Relaxed structures: Pm-3m FeNi3(100) on Fm-3m TaN(100)

4 cells of FeNi3(100) on 5 of TaN(100), with [001] along [01-3]; the film is strained by −1.0% and −1.0% in the plane and +1.1% along its normal. The learned potential PET-MAD placed the film on the substrate, for up to three pairs of terminations. DFT then relaxed up to 6 Å on each side of the interface, with the rest of the substrate held and the rest of the film rigid, and the same atoms of each slab alone.

The interface (16 Fe, 30 N, 48 Ni and 30 Ta atoms), relaxed in r2SCAN+rVV10:
124
Lattice="3.1032 6.2063 0 -6.2063 3.1032 0 0 0 40.32" pbc="T T F"
N -3.381 3.003 7.023
N -0.277 3.003 7.023
N -3.381 6.106 7.023
N -0.277 6.106 7.023
N 2.826 6.106 7.023
Ta -1.831 1.448 7.385
Ta -4.934 4.551 7.385
Ta -1.831 4.551 7.385
Ta 1.272 4.551 7.385
Ta -1.831 7.654 7.385
Ta -3.341 3.025 9.31
Ta -0.238 3.025 9.31
Ta -3.341 6.128 9.31
Ta -0.238 6.128 9.31
Ta 2.865 6.128 9.31
N -1.789 1.476 9.561
N -4.892 4.58 9.561
N -1.789 4.58 9.561
N 1.314 4.58 9.561
N -1.789 7.683 9.561
N -3.404 3.011 11.565
N -0.301 3.011 11.565
N -3.404 6.114 11.565
N -0.301 6.114 11.565
N 2.802 6.114 11.565
Ta -1.844 1.462 11.776
Ta -4.947 4.565 11.776
Ta -1.844 4.565 11.776
Ta 1.259 4.565 11.776
Ta -1.844 7.668 11.776
Ta -3.301 3.156 13.686
Ta -0.231 2.876 13.765
N 1.277 4.62 13.843
Ta -0.403 6.211 13.786
N -1.806 7.933 13.892
N -1.961 1.501 13.963
N -1.672 4.49 14.001
N -4.753 4.642 13.958
Ta -3.205 6.177 13.998
Ta 2.834 6.305 14.104
Ta 1.377 4.568 16.016
Ta -1.869 7.642 16.013
Ta -1.712 1.451 16.064
N -3.355 3.065 16.078
N -0.277 3.083 16.087
Ta -5.015 4.56 16.093
Ta -1.858 4.7 16.087
N -0.226 6.161 16.112
N -3.43 6.094 16.315
N 2.866 6.091 16.376
N -1.766 7.675 18.142
N -1.794 1.541 18.177
N -4.959 4.609 18.207
N -1.749 4.554 18.173
N 1.237 4.551 18.159
Ta -3.413 3.06 18.643
Ta -0.249 3.046 18.702
Ta -3.289 6.126 18.67
Ta 2.824 6.058 18.681
Ta -0.215 6.195 18.664
Ni -1.804 7.728 20.744
Fe -2.523 2.282 20.843
Fe -5.653 3.915 20.841
Fe -4.201 6.975 20.843
Ni -3.348 4.622 20.877
Fe -1.041 5.338 20.853
Ni 1.296 6.178 20.881
Ni -0.255 3.071 21.018
Ni -4.131 3.055 22.606
Ni -2.581 6.192 22.603
Ni -0.27 6.952 22.608
Ni -3.338 8.503 22.603
Ni -1.023 1.499 22.669
Ni -1.824 3.842 22.674
Ni 0.519 4.643 22.675
Ni -4.886 5.403 22.671
Fe -2.59 2.288 24.396
Ni -0.253 3.07 24.411
Fe -5.677 3.837 24.395
Ni -3.356 4.622 24.404
Fe -1.036 5.409 24.395
Ni 1.3 6.174 24.404
Fe -4.12 6.956 24.395
Ni -1.804 7.726 24.398
Ni -1.028 1.519 26.167
Ni -4.131 3.071 26.167
Ni -1.804 3.846 26.167
Ni 0.523 4.622 26.167
Ni -4.907 5.398 26.167
Ni -2.58 6.174 26.167
Ni -0.252 6.95 26.167
Ni -3.356 8.501 26.167
Fe -2.58 2.295 27.939
Ni -0.252 3.071 27.939
Fe -5.683 3.846 27.939
Ni -3.356 4.622 27.939
Fe -1.028 5.398 27.939
Ni 1.299 6.174 27.939
Fe -4.131 6.95 27.939
Ni -1.804 7.725 27.939
Ni -1.028 1.519 29.71
Ni -4.131 3.071 29.71
Ni -1.804 3.846 29.71
Ni 0.523 4.622 29.71
Ni -4.907 5.398 29.71
Ni -2.58 6.174 29.71
Ni -0.252 6.95 29.71
Ni -3.356 8.501 29.71
Fe -2.58 2.295 31.482
Ni -0.252 3.071 31.482
Fe -5.683 3.846 31.482
Ni -3.356 4.622 31.482
Fe -1.028 5.398 31.482
Ni 1.299 6.174 31.482
Fe -4.131 6.95 31.482
Ni -1.804 7.725 31.482
Ni -1.028 1.519 33.254
Ni -4.131 3.071 33.254
Ni -1.804 3.846 33.254
Ni 0.523 4.622 33.254
Ni -4.907 5.398 33.254
Ni -2.58 6.174 33.254
Ni -0.252 6.95 33.254
Ni -3.356 8.501 33.254

The strained slab of Pm-3m FeNi3(100) alone (16 Fe and 48 Ni atoms), relaxed in r2SCAN+rVV10:
64
Lattice="3.1032 6.2063 0 -6.2063 3.1032 0 0 0 25.6" pbc="T T F"
Fe -2.581 2.293 6.573
Fe -5.684 3.845 6.573
Fe -1.03 5.397 6.573
Fe -4.133 6.948 6.573
Ni -0.254 3.069 6.676
Ni -3.357 4.621 6.676
Ni 1.298 6.172 6.676
Ni -1.806 7.724 6.676
Ni -1.03 1.518 8.374
Ni -4.133 3.069 8.374
Ni -1.806 3.845 8.374
Ni 0.522 4.621 8.374
Ni -4.909 5.397 8.374
Ni -2.581 6.172 8.374
Ni -0.254 6.948 8.374
Ni -3.357 8.5 8.374
Fe -2.581 2.293 10.138
Ni -0.254 3.069 10.147
Fe -5.684 3.845 10.138
Ni -3.357 4.621 10.147
Fe -1.03 5.397 10.138
Ni 1.298 6.172 10.147
Fe -4.133 6.948 10.138
Ni -1.806 7.724 10.147
Ni -1.03 1.518 11.914
Ni -4.133 3.069 11.914
Ni -1.806 3.845 11.914
Ni 0.522 4.621 11.914
Ni -4.909 5.397 11.914
Ni -2.581 6.172 11.914
Ni -0.254 6.948 11.914
Ni -3.357 8.5 11.914
Fe -2.581 2.293 13.686
Ni -0.254 3.069 13.686
Fe -5.684 3.845 13.686
Ni -3.357 4.621 13.686
Fe -1.03 5.397 13.686
Ni 1.298 6.172 13.686
Fe -4.133 6.948 13.686
Ni -1.806 7.724 13.686
Ni -1.03 1.518 15.457
Ni -4.133 3.069 15.457
Ni -1.806 3.845 15.457
Ni 0.522 4.621 15.457
Ni -4.909 5.397 15.457
Ni -2.581 6.172 15.457
Ni -0.254 6.948 15.457
Ni -3.357 8.5 15.457
Fe -2.581 2.293 17.229
Ni -0.254 3.069 17.229
Fe -5.684 3.845 17.229
Ni -3.357 4.621 17.229
Fe -1.03 5.397 17.229
Ni 1.298 6.172 17.229
Fe -4.133 6.948 17.229
Ni -1.806 7.724 17.229
Ni -1.03 1.518 19.001
Ni -4.133 3.069 19.001
Ni -1.806 3.845 19.001
Ni 0.522 4.621 19.001
Ni -4.909 5.397 19.001
Ni -2.581 6.172 19.001
Ni -0.254 6.948 19.001
Ni -3.357 8.5 19.001

The strained slab of Pm-3m FeNi3(100) alone (16 Fe and 48 Ni atoms), relaxed in r2SCAN+rVV10:
64
Lattice="3.1032 6.2063 0 -6.2063 3.1032 0 0 0 25.6" pbc="T T F"
Ni -1.509 1.399 6.677
Ni 0.818 2.175 6.677
Ni -4.612 2.951 6.677
Ni -2.285 3.727 6.677
Ni 0.042 4.503 6.677
Ni 2.37 5.278 6.677
Ni -3.061 6.054 6.677
Ni -0.734 6.83 6.677
Fe 0.042 0.624 8.337
Fe -3.061 2.175 8.337
Fe 1.594 3.727 8.337
Fe -1.509 5.278 8.337
Ni -0.734 2.951 8.393
Ni -3.837 4.503 8.393
Ni 0.818 6.054 8.393
Ni -2.285 7.606 8.393
Ni -1.509 1.4 10.152
Ni 0.818 2.175 10.151
Ni -4.612 2.951 10.152
Ni -2.285 3.727 10.151
Ni 0.042 4.503 10.151
Ni 2.37 5.279 10.151
Ni -3.061 6.054 10.151
Ni -0.734 6.83 10.151
Fe 0.042 0.624 11.914
Fe -3.061 2.175 11.914
Ni -0.733 2.951 11.914
Fe 1.594 3.727 11.914
Ni -3.837 4.503 11.914
Fe -1.509 5.279 11.914
Ni 0.818 6.054 11.914
Ni -2.285 7.606 11.914
Ni -1.509 1.4 13.686
Ni 0.818 2.175 13.686
Ni -4.612 2.951 13.686
Ni -2.285 3.727 13.686
Ni 0.042 4.503 13.686
Ni 2.37 5.279 13.686
Ni -3.061 6.054 13.686
Ni -0.734 6.83 13.686
Fe 0.042 0.624 15.457
Fe -3.061 2.175 15.457
Ni -0.733 2.951 15.457
Fe 1.594 3.727 15.457
Ni -3.837 4.503 15.457
Fe -1.509 5.279 15.457
Ni 0.818 6.054 15.457
Ni -2.285 7.606 15.457
Ni -1.509 1.4 17.229
Ni 0.818 2.175 17.229
Ni -4.612 2.951 17.229
Ni -2.285 3.727 17.229
Ni 0.042 4.503 17.229
Ni 2.37 5.279 17.229
Ni -3.061 6.054 17.229
Ni -0.734 6.83 17.229
Fe 0.042 0.624 19.001
Fe -3.061 2.175 19.001
Ni -0.733 2.951 19.001
Fe 1.594 3.727 19.001
Ni -3.837 4.503 19.001
Fe -1.509 5.279 19.001
Ni 0.818 6.054 19.001
Ni -2.285 7.606 19.001
